Relaxed structures from a DFT study of N on O's site in a stack of amorphous Al2O3 between TaN(001) electrodes with 4.8 more O per nm²

They can include metastable forms and reference structures, such as a clean host or a free molecule. Learned potentials proposed many of the starting structures, and made any amorphous part.

A periodic cell (Al74N66O122Ta65), relaxed in r2SCAN:
327
Lattice="11.2093 0 0 0 11.2093 0 0.498 0.6534 28.3626" pbc="T T T"
N 8.27 6.149 0.046
N 5.526 7.934 0.027
N 9.9 8.822 0.008
N 0.65 0.164 0.077
Ta 2.851 0.566 0.101
N 9.166 1.958 0.128
N 2.345 2.772 0.102
N 6.635 3.665 0.094
N 10.807 4.53 0.066
N 3.879 5.37 0.069
Ta 7.7 8.364 0.103
Ta 0.946 9.148 0.101
N 3.1 9.64 0.071
Ta 5.271 10.146 0.112
N 7.478 10.603 0.087
Ta 9.671 10.974 0.201
N 5.938 5.824 2.012
Ta 1.285 7.213 1.989
Ta 4.863 0.917 2.116
N 0.285 2.341 2.102
N 4.548 3.139 2.056
N 1.701 5.036 2.06
Ta 0.349 0.21 2.188
N 2.623 0.677 2.232
N 7.037 1.514 2.218
Ta 8.125 6.236 2.232
N 10.357 6.656 2.217
N 3.522 7.48 2.234
Ta 5.804 7.941 2.156
Ta 10.088 8.904 2.169
Ta 7.242 10.45 2.212
Ta 9.289 1.908 2.297
Ta 2.392 2.914 2.297
Ta 6.557 3.802 2.291
N 8.71 4.075 2.259
Ta 10.888 4.385 2.287
Ta 3.839 5.266 2.262
Ta 3.048 9.62 2.26
N 7.993 8.399 2.381
N 0.956 9.36 2.406
N 5.142 9.963 2.447
N 9.385 10.959 2.417
Ta 11.171 2.302 4.304
Ta 4.263 3.205 4.295
Ta 1.864 4.876 4.275
Ta 6.192 5.76 4.257
N 1.363 7.006 4.252
N 0.628 0.15 4.431
Ta 2.725 0.765 4.36
N 4.835 1.029 4.44
N 6.44 3.514 4.436
N 10.793 4.534 4.447
N 5.571 7.867 4.398
N 9.991 8.874 4.424
N 3.185 9.839 4.417
N 7.54 10.488 4.385
Ta 6.947 1.335 4.481
N 8.984 2.048 4.459
N 2.079 2.776 4.543
N 3.998 5.448 4.474
N 8.36 6.356 4.452
Ta 3.397 7.626 4.498
Ta 7.696 8.389 4.528
Ta 8.54 4.215 4.579
Ta 10.495 6.747 4.636
Ta 1.053 9.177 4.602
Ta 5.351 10.059 4.649
Ta 9.66 11.091 4.568
N 4.472 3.137 6.503
N 1.823 5.106 6.495
Ta 0.337 0.259 6.644
N 2.624 0.646 6.57
N 7.06 1.591 6.588
Ta 9.255 1.758 6.634
N 11.314 2.429 6.591
Ta 6.639 3.788 6.578
N 5.999 5.848 6.585
Ta 8.138 6.092 6.645
Ta 1.205 7.17 6.583
Ta 10.094 8.686 6.618
Ta 2.94 9.634 6.553
Ta 7.195 10.57 6.587
Ta 2.23 2.924 6.726
N 8.845 3.962 6.699
Ta 10.999 4.554 6.653
Ta 3.905 5.172 6.685
N 3.464 7.454 6.689
Ta 5.666 8.002 6.654
N 7.859 8.368 6.747
N 9.39 10.762 6.659
Ta 4.876 1.065 6.789
N 10.27 6.563 6.844
N 0.873 9.364 6.853
N 5.031 10.098 6.875
Ta 6.814 1.453 8.748
Ta 1.787 4.78 8.748
Ta 9.659 11.052 8.74
N 9.104 1.901 8.758
Ta 4.337 3.185 8.778
N 6.474 3.628 8.81
N 10.796 4.491 8.781
N 4.036 5.359 8.806
N 1.339 7.047 8.76
N 9.955 8.797 8.808
N 3.012 9.622 8.778
N 7.335 10.544 8.752
N 0.496 11.395 8.846
Ta 11.343 2.418 8.939
N 2.243 2.634 8.885
Ta 8.592 4.051 8.867
N 8.143 6.221 8.869
Ta 3.553 7.535 8.911
N 4.684 0.933 8.982
Ta 10.46 6.685 9.032
N 5.685 7.776 8.953
Ta 7.721 8.411 9.025
Ta 5.236 9.944 8.986
Ta 0.878 9.138 9.142
Ta 2.53 0.558 9.184
Ta 6.118 5.609 9.395
O 3.398 7.33 10.735
O 6.602 1.347 10.776
O 11.264 2.339 10.817
O 8.76 3.928 10.752
O 7.988 8.76 10.848
O 4.208 2.969 10.853
O 1.799 4.838 10.884
O 10.565 6.422 10.898
O 0.859 9.208 10.942
O 4.988 10.242 10.95
O 9.718 11.14 10.863
N 2.673 0.656 10.97
Al 4.705 1.103 11.017
O 6.142 5.328 11.186
Al 2.878 3.712 11.786
Al 8.903 9.885 11.823
Al 10.667 1.081 11.86
Al 0.667 5.836 11.88
Al 7.708 1.597 12.121
Al 9.609 3.887 12.264
Al 3.296 6.8 12.385
Al 4.264 9.615 12.442
O 9.375 2.128 12.601
O 1.536 7.191 12.696
Al 0.946 9.077 12.738
O 4.464 0.994 12.796
Al 6.713 4.702 12.778
O 10.176 9.19 12.819
O 7.918 11.111 12.768
Al 2.453 0.732 12.851
O 6.642 2.846 12.883
O 11.19 4.511 12.927
O 3.483 5.076 12.859
O 4.547 7.888 12.934
O 2.604 9.931 12.874
O 0.559 0.333 13.045
O 2.1 2.644 12.975
O 8.46 4.856 13.19
O 7.046 7.018 13.214
Al 5.479 1.943 13.892
Al 6.056 8.29 13.896
Al 8.453 6.413 14.011
O 5.198 9.937 13.996
Al 0.786 3.556 14.28
O 5.755 4.884 14.266
Al 3.983 4.56 14.529
O 10.038 7.068 14.456
O 7.891 9.112 14.532
Al 9.958 8.951 14.581
Al 7.918 10.965 14.551
O 0.601 9.231 14.659
O 2.714 0.455 14.782
O 6.66 1.019 14.867
O 4.284 2.769 14.862
Al 0.357 11.504 14.9
O 9.712 11.048 14.975
O 0.779 2.017 15.11
O 2.278 4.133 15.192
Al 3.914 10.393 15.19
Al 2.637 2.176 15.51
O 10.645 4.215 15.552
Al 6.045 6.004 15.602
O 4.017 6.115 15.61
O 7.824 6.254 15.625
Al 10.792 5.967 15.67
O 5.838 7.879 15.67
O 1.268 6.517 15.8
O 3.16 8.869 15.799
Al 1.488 8.313 15.896
Al 7.67 8.749 16.314
O 9.592 8.998 16.468
Al 6.344 0.692 16.601
O 7.65 10.63 16.564
O 4.8 11.026 16.621
Al 2.554 5.336 16.654
Al 4.249 7.739 16.659
O 0.354 11.12 16.689
Al 9.744 3.432 16.948
Al 9.69 10.998 16.911
O 8.133 4.069 17.056
O 9.631 1.683 17.244
O 9.936 6.319 17.17
O 2.543 1.865 17.266
O 6.099 5.468 17.282
O 3.961 4.249 17.357
Al 8.095 5.904 17.477
O 0.843 8.377 17.543
O 6.313 2.041 17.582
O 7.591 7.693 17.698
Al 10.334 7.934 17.718
Al 6.553 3.702 17.835
O 1.536 4.316 17.774
Al 1.54 0.49 17.899
O 3.149 6.831 17.881
O 4.964 8.778 18.006
Al 4.3 10.432 18.283
Al 2.968 3.251 18.435
O 2.601 10.43 18.354
O 10.196 3.875 18.673
Al 4.667 5.347 18.683
O 9.578 10.9 18.764
Al 1.841 7.659 18.873
Al 6.349 8.071 18.886
Al 9.995 1.45 18.988
Al 0.487 4.715 19.061
O 0.554 1.294 19.233
O 8.078 5.482 19.27
O 0.587 6.429 19.343
O 9.874 8.226 19.322
O 5.839 4.131 19.4
O 5.594 6.686 19.572
O 3.313 4.651 19.71
O 7.251 9.315 19.663
O 5.1 11.163 19.672
O 3.086 2.002 19.88
Al 9.002 9.673 20.017
Al 9.019 4.239 20.171
O 9.214 2.302 20.364
O 1.565 8.411 20.448
O 0.934 3.79 20.525
Al 6.598 5.473 20.525
Al 1.444 2.084 20.558
Al 11.032 7.641 20.598
Al 6.448 10.513 20.755
Al 4.371 1.166 21.004
O 8.177 10.975 21.076
O 10.063 5.317 21.264
O 7.605 4.236 21.375
Al 3.663 4.359 21.387
O 9.993 9.023 21.484
Al 8.713 1.274 21.717
O 4.972 5.504 21.709
O 5.921 0.667 21.841
O 7.683 6.836 21.806
O 5.871 9.146 21.85
Al 0.6 4.909 21.972
O 3.53 11.058 21.982
O 4.234 2.792 22.07
O 0.571 6.829 22.084
O 1.375 1.431 22.166
Al 1.747 8.184 22.323
O 10.15 0.601 22.549
O 2.355 4.936 22.528
Al 9.081 6.102 22.583
O 3.525 8.146 22.587
O 1.07 9.849 22.664
Al 10.515 10.068 22.749
Al 6.879 8.013 22.819
Al 4.457 9.73 22.804
O 7.717 2.062 22.949
Al 4.374 6.606 22.933
O 11.142 3.561 22.974
Al 7.444 3.789 23.041
Al 2.104 11.221 23.01
Al 11.184 1.853 23.314
Al 6.505 0.784 23.519
O 8.77 4.737 23.698
Al 4.539 3.037 23.831
O 5.832 7.019 23.817
O 9.792 7.159 23.873
O 5.984 4.12 23.959
O 7.799 8.835 24.043
O 5.606 10.34 24.073
O 1.58 7.836 24.324
O 5.135 1.518 24.422
O 3.877 5.712 24.377
O 3.174 10.316 24.358
O 1.066 0.813 24.532
O 2.878 3.177 24.544
Al 2.3 4.915 24.502
O 10.33 9.774 24.494
O 9.978 2.31 24.638
Al 10.224 4.09 24.562
O 0.48 5.249 24.583
Al 11.333 6.944 24.747
O 7.783 11.43 24.683
Al 5.548 5.554 25.061
Al 9.217 8.416 25.097
Al 2.492 8.935 25.35
Al 6.993 9.928 25.28
Al 4.507 11.3 25.331
Al 8.866 1.312 25.528
Al 2.071 2.001 25.564
Al 11.301 10.779 25.565
O 9.54 4.574 26.228
O 10.568 7.569 26.237
O 5.006 4.199 26.323
O 2.273 5.355 26.313
O 6.523 6.346 26.323
O 3.807 8.334 26.312
O 3.294 1.034 26.355
O 0.856 2.843 26.446
O 8.171 9.105 26.421
O 1.349 9.871 26.355
O 7.74 2.228 26.48
O 5.748 10.666 26.458
O 10.095 11.629 26.476
Ta 9.295 4.668 27.999
Ta 4.93 3.907 28.105
Ta 2.249 5.529 28.096
N 1.787 7.633 28.111
N 5.382 1.778 28.23
Ta 6.675 6.505 28.151
Ta 3.862 8.165 28.211
Ta 7.418 2.119 28.299
Ta 0.566 2.985 28.305
Ta 10.915 7.465 28.294

A periodic cell (Al74N66O122Ta65), relaxed in r2SCAN:
327
Lattice="11.2093 0 0 0 11.2093 0 0.498 0.6534 28.3626" pbc="T T T"
N 8.278 6.145 0.038
N 5.53 7.928 0.016
N 9.909 8.821 0.007
N 0.657 0.158 0.076
Ta 2.86 0.559 0.1
N 9.177 1.949 0.122
N 2.358 2.772 0.098
N 6.644 3.664 0.092
N 10.819 4.527 0.063
N 3.887 5.365 0.074
Ta 7.707 8.361 0.101
Ta 0.955 9.143 0.103
N 3.111 9.632 0.066
Ta 5.281 10.138 0.112
N 7.49 10.599 0.088
Ta 9.681 10.963 0.197
N 5.954 5.822 2.013
Ta 1.296 7.213 1.997
Ta 4.88 0.913 2.122
N 0.31 2.333 2.082
N 4.559 3.128 2.05
N 1.718 5.034 2.089
Ta 5.817 7.937 2.144
Ta 0.365 0.205 2.189
N 2.637 0.68 2.229
N 7.054 1.518 2.215
N 8.713 4.08 2.249
Ta 8.136 6.244 2.223
N 10.369 6.65 2.213
N 3.531 7.486 2.235
Ta 10.102 8.897 2.17
Ta 3.073 9.64 2.249
Ta 7.252 10.456 2.212
Ta 9.307 1.923 2.291
Ta 2.412 2.915 2.296
Ta 6.555 3.798 2.287
Ta 10.889 4.374 2.271
Ta 3.87 5.261 2.269
N 8.002 8.407 2.389
N 0.978 9.359 2.409
N 9.398 10.967 2.406
N 5.16 9.958 2.453
N 1.393 7.005 4.249
Ta 11.194 2.312 4.28
Ta 4.287 3.233 4.287
Ta 1.887 4.86 4.322
Ta 6.217 5.773 4.263
N 0.639 0.151 4.442
Ta 2.725 0.747 4.351
N 4.831 1.046 4.435
N 6.461 3.521 4.434
N 10.804 4.545 4.405
N 8.385 6.367 4.438
N 5.591 7.878 4.391
N 10.008 8.88 4.431
N 3.205 9.831 4.42
N 7.56 10.487 4.389
Ta 6.949 1.331 4.468
N 8.996 2.047 4.459
N 4.021 5.473 4.468
Ta 3.413 7.631 4.506
Ta 7.714 8.391 4.545
Ta 9.683 11.093 4.545
N 2.117 2.757 4.555
Ta 8.558 4.224 4.564
Ta 10.522 6.755 4.615
Ta 1.073 9.177 4.603
Ta 5.365 10.066 4.652
N 11.316 2.5 6.487
N 4.474 3.121 6.512
N 1.809 5.095 6.519
N 2.652 0.647 6.602
N 7.1 1.605 6.573
Ta 9.301 1.782 6.641
Ta 6.65 3.794 6.576
Ta 10.954 4.628 6.577
N 6.022 5.851 6.601
Ta 8.179 6.125 6.639
Ta 1.225 7.168 6.563
Ta 5.696 7.996 6.648
Ta 10.112 8.706 6.626
Ta 2.954 9.628 6.56
Ta 7.221 10.591 6.588
N 9.422 10.788 6.648
Ta 0.371 0.301 6.669
N 8.847 3.975 6.686
Ta 3.913 5.164 6.654
N 3.487 7.456 6.693
Ta 4.916 1.063 6.777
Ta 2.22 2.9 6.755
N 7.879 8.391 6.76
N 0.884 9.369 6.842
N 10.294 6.621 6.872
N 5.058 10.087 6.88
Ta 6.853 1.47 8.736
N 10.846 4.519 8.732
N 1.357 7.054 8.743
N 7.378 10.556 8.748
Ta 9.681 11.058 8.744
N 9.13 1.912 8.774
Ta 0.153 2.384 8.77
Ta 4.425 3.208 8.807
N 6.548 3.653 8.809
Ta 1.807 4.774 8.769
N 4.041 5.366 8.797
N 9.989 8.768 8.821
N 3.043 9.636 8.791
N 2.311 2.653 8.925
Ta 8.665 4.075 8.86
N 8.188 6.23 8.874
Ta 3.561 7.52 8.933
N 0.518 11.372 8.864
N 4.718 0.934 8.953
N 5.7 7.793 8.959
Ta 7.768 8.406 9.035
Ta 5.296 9.962 8.979
Ta 2.547 0.542 9.13
Ta 0.904 9.163 9.137
Ta 10.54 6.64 9.196
Ta 6.116 5.643 9.361
O 8.877 4.003 10.727
O 3.353 7.328 10.734
O 6.664 1.384 10.762
O 0.342 2.317 10.807
O 4.181 2.907 10.809
O 1.792 4.609 10.796
O 8.013 8.805 10.845
O 0.856 9.318 10.924
O 5.033 10.324 10.921
O 9.731 11.188 10.867
N 2.652 0.803 10.956
Al 4.769 1.125 10.982
O 10.858 6.334 10.975
O 6.168 5.345 11.143
Al 2.251 2.844 11.17
Al 10.749 1.118 11.818
Al 8.908 9.937 11.835
Al 7.767 1.631 12.114
Al 1.074 5.722 12.058
Al 9.674 3.976 12.267
O 9.452 2.188 12.523
Al 3.268 7.09 12.464
Al 4.381 9.866 12.512
Al 6.696 4.69 12.726
O 1.501 7.427 12.709
Al 0.912 9.204 12.728
O 4.522 0.882 12.766
O 10.145 9.213 12.836
O 2.656 10.001 12.847
O 7.925 11.159 12.789
Al 2.447 0.68 12.897
O 2.027 2.531 12.942
O 6.661 2.845 12.878
O 4.63 8.08 12.855
O 11.25 4.511 12.977
O 2.988 5.43 12.955
O 0.546 11.442 13.031
O 8.443 4.874 13.15
O 7.092 7.106 13.174
Al 5.463 1.946 13.866
Al 6.088 8.327 13.912
Al 8.42 6.416 14.009
O 5.585 4.982 14.071
O 5.258 9.997 14.117
Al 0.759 3.49 14.295
Al 3.794 4.618 14.317
O 9.992 7.08 14.493
Al 9.923 8.953 14.592
O 7.869 9.146 14.572
Al 7.889 11.001 14.576
O 4.236 2.816 14.748
O 0.571 9.305 14.694
O 2.76 0.45 14.801
O 6.642 1.068 14.901
Al 0.324 11.436 14.921
O 9.679 11.066 15.002
O 0.766 1.947 15.109
O 2.227 4.074 15.203
Al 3.923 10.387 15.264
Al 2.641 2.17 15.512
O 10.605 4.177 15.561
Al 5.941 5.944 15.552
O 3.966 6.074 15.615
O 7.737 6.118 15.573
O 5.79 7.827 15.641
Al 10.764 5.936 15.661
O 1.239 6.492 15.786
O 3.138 8.851 15.798
Al 1.46 8.292 15.873
Al 7.664 8.817 16.354
O 9.568 9.013 16.494
Al 6.316 0.716 16.632
Al 2.552 5.286 16.639
Al 4.229 7.707 16.65
O 7.626 10.664 16.601
O 4.786 11.036 16.68
O 0.33 11.109 16.723
Al 9.68 11.005 16.938
Al 9.7 3.421 16.964
O 8.083 4.031 17.085
O 9.881 6.303 17.146
O 9.609 1.676 17.268
O 2.536 1.847 17.27
O 6.049 5.458 17.265
O 3.948 4.216 17.381
Al 8.031 5.879 17.435
O 0.822 8.346 17.528
O 6.248 2.039 17.637
O 7.556 7.678 17.658
Al 10.309 7.905 17.714
O 1.521 4.292 17.774
Al 1.528 0.479 17.909
Al 6.488 3.704 17.851
O 3.143 6.803 17.894
O 4.946 8.764 17.993
Al 4.28 10.41 18.313
Al 2.952 3.231 18.447
O 2.58 10.411 18.369
O 10.172 3.876 18.679
Al 4.617 5.358 18.689
O 9.566 10.897 18.789
Al 1.822 7.638 18.861
Al 6.333 8.058 18.871
Al 9.985 1.445 19.007
Al 0.474 4.697 19.059
O 0.545 1.289 19.244
O 8.043 5.487 19.256
O 0.562 6.413 19.333
O 9.854 8.209 19.32
O 5.796 4.146 19.419
O 5.569 6.689 19.574
O 3.273 4.65 19.725
O 7.239 9.303 19.651
O 5.083 11.141 19.695
O 3.077 1.991 19.892
Al 8.993 9.657 20.022
Al 8.995 4.249 20.158
O 9.198 2.298 20.373
O 1.55 8.39 20.439
O 0.913 3.778 20.528
Al 6.574 5.472 20.516
Al 1.434 2.078 20.566
Al 11.015 7.616 20.594
Al 6.441 10.498 20.759
Al 4.367 1.159 21.012
O 8.168 10.951 21.094
O 10.049 5.324 21.256
O 7.591 4.24 21.37
Al 3.656 4.353 21.391
O 9.989 9.006 21.485
Al 8.703 1.261 21.718
O 4.959 5.503 21.714
O 5.919 0.661 21.845
O 7.676 6.837 21.81
O 5.864 9.138 21.856
Al 0.59 4.9 21.968
O 3.525 11.056 21.992
O 4.232 2.787 22.074
O 0.566 6.816 22.085
O 1.37 1.427 22.176
Al 1.739 8.177 22.309
O 2.343 4.92 22.534
O 10.145 0.593 22.55
Al 9.071 6.098 22.582
O 3.516 8.143 22.587
O 1.067 9.842 22.659
Al 10.511 10.059 22.744
Al 6.873 8.009 22.823
Al 4.451 9.725 22.808
Al 4.366 6.606 22.935
O 7.714 2.057 22.952
O 11.13 3.557 22.973
Al 7.438 3.785 23.033
Al 2.098 11.214 23.015
Al 11.177 1.848 23.315
Al 6.503 0.779 23.521
O 8.763 4.731 23.696
Al 4.538 3.03 23.832
O 5.823 7.018 23.823
O 9.788 7.148 23.877
O 5.981 4.117 23.959
O 7.796 8.828 24.046
O 5.604 10.334 24.077
O 1.576 7.827 24.324
O 5.135 1.513 24.427
O 3.872 5.707 24.377
O 3.172 10.307 24.364
O 1.064 0.804 24.536
O 2.88 3.169 24.548
Al 2.296 4.906 24.495
O 10.33 9.766 24.492
O 9.979 2.305 24.643
Al 10.218 4.086 24.558
O 0.477 5.239 24.592
Al 11.332 6.935 24.745
O 7.784 11.424 24.683
Al 5.545 5.551 25.057
Al 9.217 8.41 25.094
Al 2.489 8.925 25.348
Al 6.994 9.923 25.28
Al 4.507 11.292 25.332
Al 8.867 1.304 25.527
Al 2.073 1.991 25.564
Al 11.303 10.768 25.564
O 9.538 4.57 26.227
O 10.573 7.565 26.238
O 5.007 4.196 26.322
O 2.278 5.353 26.312
O 6.525 6.34 26.32
O 3.806 8.324 26.312
O 3.297 1.027 26.358
O 0.862 2.838 26.444
O 8.175 9.101 26.421
O 1.35 9.861 26.358
O 7.742 2.222 26.478
O 5.753 10.663 26.46
O 10.098 11.62 26.476
Ta 9.3 4.662 27.997
Ta 4.935 3.902 28.102
Ta 2.26 5.525 28.091
Ta 6.686 6.505 28.145
N 1.793 7.625 28.121
N 5.392 1.774 28.239
Ta 3.872 8.16 28.209
Ta 7.431 2.117 28.298
Ta 0.575 2.985 28.303
Ta 10.919 7.464 28.291

A periodic cell (Al74N66O122Ta65), relaxed in r2SCAN:
327
Lattice="11.2093 0 0 0 11.2093 0 0.498 0.6534 28.3626" pbc="T T T"
N 10.819 4.522 0.049
N 8.279 6.138 0.025
N 5.533 7.917 -0.003
N 9.907 8.816 0.003
N 3.108 9.623 0.045
N 0.652 0.154 0.078
Ta 2.858 0.545 0.094
N 9.178 1.943 0.122
N 2.357 2.763 0.095
N 6.642 3.652 0.085
N 3.889 5.358 0.057
Ta 7.708 8.362 0.09
Ta 0.946 9.137 0.094
Ta 5.282 10.13 0.096
N 7.49 10.597 0.061
Ta 9.68 10.957 0.189
N 5.951 5.802 2.002
Ta 1.296 7.212 1.989
Ta 4.874 0.904 2.111
N 0.299 2.324 2.084
N 4.565 3.124 2.054
N 1.711 5.024 2.056
Ta 5.818 7.918 2.126
Ta 0.362 0.192 2.19
N 2.628 0.668 2.226
N 7.049 1.491 2.218
N 8.723 4.069 2.236
Ta 8.134 6.234 2.206
N 10.372 6.637 2.205
N 3.532 7.47 2.213
Ta 10.11 8.877 2.172
Ta 3.094 9.633 2.229
Ta 7.257 10.428 2.183
Ta 9.298 1.902 2.287
Ta 2.408 2.901 2.285
Ta 6.578 3.783 2.285
Ta 10.896 4.376 2.27
Ta 3.852 5.244 2.251
N 8.002 8.387 2.377
N 0.993 9.358 2.389
N 5.175 9.951 2.439
N 9.394 10.943 2.395
Ta 6.208 5.742 4.244
N 1.4 6.987 4.234
Ta 2.743 0.741 4.342
Ta 11.175 2.288 4.276
Ta 4.28 3.188 4.301
Ta 1.887 4.854 4.269
N 5.586 7.834 4.346
N 4.851 1.001 4.415
N 6.454 3.494 4.426
N 10.811 4.525 4.441
N 8.391 6.328 4.415
N 10.002 8.869 4.412
N 3.184 9.815 4.396
N 7.527 10.467 4.374
N 0.626 0.139 4.456
Ta 6.96 1.326 4.498
N 8.996 2.035 4.459
N 2.089 2.746 4.514
N 4.018 5.429 4.467
Ta 3.425 7.605 4.487
Ta 7.713 8.356 4.541
Ta 9.656 11.086 4.531
Ta 8.565 4.192 4.564
Ta 10.526 6.743 4.596
Ta 1.066 9.151 4.58
Ta 5.345 10.014 4.648
N 0.117 2.449 6.513
N 4.485 3.073 6.499
N 1.848 5.084 6.473
Ta 1.23 7.15 6.548
Ta 2.969 9.592 6.541
N 2.663 0.62 6.579
N 7.093 1.596 6.589
Ta 9.281 1.765 6.643
Ta 6.655 3.782 6.558
N 6.017 5.822 6.581
Ta 8.161 6.097 6.613
Ta 5.702 7.961 6.588
Ta 10.12 8.674 6.604
Ta 7.223 10.572 6.588
N 9.438 10.766 6.64
Ta 0.387 0.282 6.698
Ta 4.93 0.979 6.729
Ta 2.239 2.902 6.687
N 8.86 3.963 6.696
Ta 11.038 4.512 6.667
Ta 3.927 5.159 6.695
N 3.493 7.425 6.671
N 7.875 8.371 6.747
N 10.297 6.539 6.8
N 0.894 9.348 6.81
N 5.081 10.018 6.911
Ta 6.863 1.419 8.731
Ta 4.358 3.21 8.736
Ta 1.814 4.817 8.725
N 1.345 7.038 8.736
Ta 9.66 10.998 8.737
N 9.121 1.877 8.795
Ta 11.349 2.232 8.814
N 2.262 2.659 8.847
N 6.533 3.621 8.779
N 10.86 4.427 8.774
N 4.069 5.353 8.833
N 8.174 6.209 8.85
N 9.982 8.753 8.789
N 3.038 9.593 8.756
N 7.37 10.513 8.761
N 4.734 0.95 8.917
Ta 8.671 4.059 8.879
Ta 3.536 7.475 8.925
N 5.687 7.772 8.886
N 0.523 11.265 8.903
Ta 2.564 0.547 9.037
Ta 10.453 6.619 9.004
Ta 7.745 8.377 9.019
Ta 0.912 9.131 9.14
Ta 5.273 9.935 9.062
Ta 6.151 5.59 9.388
O 6.596 1.383 10.73
O 8.879 4.02 10.736
O 3.383 7.307 10.726
O 4.242 3.036 10.835
O 1.814 4.913 10.842
O 9.574 11.042 10.825
N 2.814 0.668 10.863
O 0.237 1.998 10.906
O 10.577 6.437 10.867
O 7.957 8.658 10.859
O 0.844 9.159 10.927
O 5.016 10.177 10.921
Al 4.695 1.195 11.002
O 6.173 5.336 11.176
Al 3.024 3.969 11.74
Al 8.821 9.807 11.849
Al 10.364 0.998 11.867
Al 0.66 5.839 11.869
Al 1.638 1.41 11.996
Al 7.547 1.597 12.174
Al 9.538 3.93 12.325
Al 3.309 7.023 12.445
O 9.222 2.166 12.538
Al 4.254 9.989 12.57
O 4.755 0.801 12.729
O 1.502 7.172 12.717
Al 0.969 9.024 12.731
O 2.094 2.899 12.798
O 10.158 9.19 12.812
O 7.872 11.096 12.772
O 6.55 2.913 12.876
O 11.141 4.526 12.916
Al 6.65 4.829 12.858
O 3.577 5.247 12.869
O 4.618 8.071 12.862
O 2.577 9.724 12.901
O 0.45 0.425 12.956
O 8.417 4.885 13.245
O 6.921 6.898 13.307
Al 5.451 1.92 13.889
Al 6.009 8.323 13.924
Al 8.428 6.453 14.06
O 5.179 9.983 14.18
Al 0.762 3.646 14.312
O 5.736 4.816 14.387
Al 3.958 4.582 14.548
O 10.019 7.107 14.469
O 7.822 9.065 14.492
Al 9.949 9.04 14.591
Al 7.854 10.941 14.574
O 0.593 9.299 14.673
O 4.176 2.721 14.773
O 6.671 1.077 14.89
O 9.655 10.986 14.948
Al 0.672 11.433 14.854
O 0.829 2.043 14.981
O 2.57 11.537 15.042
O 2.261 4.203 15.173
Al 3.86 10.384 15.318
Al 2.61 2.111 15.512
O 10.635 4.246 15.558
Al 6.028 6.026 15.635
O 3.998 6.147 15.631
Al 10.767 6.009 15.688
O 7.813 6.302 15.673
O 5.819 7.887 15.715
O 1.24 6.555 15.812
Al 1.458 8.344 15.916
O 3.134 8.849 15.878
Al 7.633 8.721 16.308
O 9.561 8.996 16.464
O 7.585 10.599 16.53
Al 6.33 0.702 16.618
Al 2.54 5.367 16.658
Al 4.237 7.74 16.708
O 4.775 11.072 16.702
O 0.349 11.157 16.663
Al 9.716 11.026 16.847
Al 9.721 3.454 16.954
O 8.116 4.098 17.062
O 9.624 1.705 17.224
O 9.924 6.331 17.197
O 2.497 1.91 17.283
O 6.083 5.492 17.314
O 3.951 4.26 17.352
Al 8.081 5.926 17.51
O 6.328 2.051 17.604
O 0.815 8.398 17.564
O 7.581 7.709 17.732
Al 10.302 7.959 17.724
Al 6.54 3.716 17.845
O 1.521 4.351 17.77
Al 1.527 0.503 17.893
O 3.135 6.828 17.916
O 4.938 8.79 18.052
Al 4.28 10.448 18.33
Al 2.95 3.275 18.435
O 2.579 10.452 18.391
O 10.182 3.891 18.672
Al 4.654 5.362 18.692
O 9.561 10.906 18.724
Al 1.822 7.67 18.884
Al 6.334 8.087 18.912
Al 9.977 1.447 18.97
Al 0.47 4.731 19.06
O 0.534 1.296 19.233
O 8.066 5.486 19.29
O 9.857 8.234 19.334
O 5.823 4.139 19.413
O 0.575 6.439 19.366
O 5.585 6.696 19.596
O 3.3 4.661 19.713
O 7.242 9.334 19.676
O 5.093 11.182 19.703
O 3.079 2.019 19.888
Al 8.995 9.693 20.002
Al 9.012 4.239 20.174
O 9.209 2.308 20.355
Al 1.432 2.088 20.549
O 0.923 3.795 20.517
Al 6.588 5.474 20.534
O 1.552 8.423 20.459
Al 11.018 7.653 20.607
Al 6.449 10.532 20.765
Al 4.37 1.181 21.011
O 8.181 10.993 21.071
O 10.056 5.318 21.268
O 7.599 4.234 21.381
Al 3.658 4.358 21.385
O 9.985 9.037 21.485
Al 8.716 1.288 21.715
O 4.965 5.501 21.718
O 7.676 6.834 21.811
O 5.926 0.684 21.854
O 5.868 9.155 21.853
Al 0.594 4.914 21.962
O 3.532 11.07 21.99
O 4.235 2.797 22.076
O 0.559 6.836 22.095
O 1.374 1.438 22.163
Al 1.742 8.191 22.32
O 2.346 4.937 22.526
O 10.15 0.611 22.551
Al 9.075 6.101 22.583
O 3.521 8.153 22.586
O 1.069 9.856 22.67
Al 10.513 10.08 22.745
Al 6.874 8.018 22.814
Al 4.455 9.737 22.804
Al 4.368 6.613 22.93
O 7.73 2.067 22.963
O 11.14 3.567 22.97
Al 7.446 3.79 23.045
Al 2.103 11.229 23.006
Al 11.189 1.86 23.31
Al 6.512 0.791 23.525
O 8.77 4.739 23.703
Al 4.543 3.04 23.832
O 5.824 7.029 23.817
O 9.787 7.155 23.875
O 5.986 4.124 23.96
O 7.8 8.838 24.033
O 5.61 10.346 24.071
O 1.582 7.835 24.32
O 5.144 1.525 24.431
O 3.875 5.714 24.373
O 3.179 10.315 24.359
O 1.073 0.813 24.529
O 2.88 3.176 24.54
Al 2.299 4.913 24.488
O 10.331 9.774 24.491
O 9.992 2.312 24.643
Al 10.227 4.092 24.556
O 0.481 5.248 24.588
Al 11.336 6.943 24.734
O 7.792 11.428 24.684
Al 5.547 5.558 25.049
Al 9.218 8.418 25.085
Al 2.497 8.933 25.34
Al 6.998 9.927 25.27
Al 4.512 11.301 25.324
Al 8.876 1.311 25.521
Al 2.079 1.998 25.559
Al 11.311 10.776 25.555
O 9.546 4.567 26.225
O 10.582 7.569 26.233
O 5.005 4.192 26.313
O 2.28 5.347 26.305
O 6.531 6.333 26.312
O 3.81 8.317 26.299
O 3.299 1.03 26.351
O 0.865 2.834 26.444
O 8.175 9.098 26.41
O 1.354 9.864 26.351
O 5.754 10.661 26.45
O 7.748 2.228 26.472
O 10.107 11.625 26.472
Ta 9.306 4.659 27.994
Ta 4.938 3.898 28.092
Ta 2.257 5.514 28.085
Ta 6.683 6.482 28.139
N 1.802 7.62 28.122
N 5.391 1.767 28.227
Ta 3.885 8.159 28.192
Ta 7.429 2.11 28.289
Ta 0.577 2.982 28.301
Ta 10.92 7.459 28.278
